Relaxed crystal structures

Sc2Nb3Si3 (Amm2), relaxed in r2SCAN:
{"group": "Amm2", "cell": {"a": 5.346, "b": 13.473, "c": 7.69}, "sites": [["Sc", "2a", 0, 0, 0], ["Sc", "2b", 0.5, 0, 0.4932], ["Sc", "4d", 0, 0.1256, 0.3691], ["Nb", "4e", 0.5, 0.1321, 0.111], ["Nb", "8f", 0.2496, 0.1668, 0.7438], ["Si", "2a", 0, 0, 0.6405], ["Si", "2b", 0.5, 0, 0.8554], ["Si", "4d", 0, 0.197, 0.0459], ["Si", "4e", 0.5, 0.1957, 0.438]]}

Sc2ZnGa5 (Pbam), relaxed in r2SCAN:
{"group": "Pbam", "cell": {"a": 5.724, "b": 11.439, "c": 4.057}, "sites": [["Sc", "4g", 0.2414, 0.3721, 0], ["Zn", "2b", 0, 0, 0.5], ["Ga", "2d", 0, 0.5, 0.5], ["Ga", "4g", 0.24, 0.1212, 0], ["Ga", "4h", 0.0035, 0.7539, 0.5]]}

Sc4GaS3 (Cmmm), relaxed in r2SCAN:
{"group": "Cmmm", "cell": {"a": 7.596, "b": 10.633, "c": 3.675}, "sites": [["Sc", "4g", 0.2536, 0, 0], ["Sc", "4j", 0, 0.2474, 0.5], ["S", "2c", 0.5, 0, 0.5], ["S", "4e", 0.25, 0.25, 0], ["Ga", "2d", 0, 0, 0.5]]}

Sc2Nb3Si3 (Cmcm), relaxed in r2SCAN:
{"group": "Cmcm", "cell": {"a": 13.204, "b": 7.856, "c": 5.345}, "sites": [["Sc", "8g", 0.1225, 0.8792, 0.25], ["Nb", "4c", 0, 0.2712, 0.25], ["Nb", "8e", 0.3325, 0, 0], ["Si", "4c", 0, 0.6073, 0.25], ["Si", "8g", 0.3048, 0.6986, 0.25]]}
